Relaxed surfaces of TlPd7Ge2 (C2/m)

Miller indices refer to the conventional cell with roughly a = 14.6 Å, b = 4.0 Å, c = 5.7 Å, beta = 110.0°. A slab's termination, or an adsorbate's site, needn't be the most stable one. Unless it was free, the lattice is the bulk crystal's, which may come from another functional.

A (100) slab (4 Ge, 14 Pd and 2 Tl atoms), relaxed in RPBE with the first 14 atoms held:
20
Lattice="4.0968 0 0 0 5.912 0 0 0 26.9009" pbc="T T F"
Tl 0 5.907 5.718
Pd 0 2.795 6.118
Pd 2.048 4.479 7.152
Pd 2.048 1.559 7.865
Ge 0 3.13 8.516
Pd 0 5.69 8.833
Pd 2.048 3.842 9.915
Ge 2.048 0.502 10.246
Pd 0 2.025 10.899
Pd 0 5.101 11.602
Pd 2.048 0.7 12.799
Tl 2.048 3.656 12.799
Pd 0 2.211 13.996
Pd 0 5.287 14.699
Ge 2.048 0.926 15.316
Pd 2.048 3.472 15.665
Pd 0 1.62 16.776
Ge 0 4.123 17.355
Pd 2.048 5.695 17.533
Pd 2.048 2.841 18.358
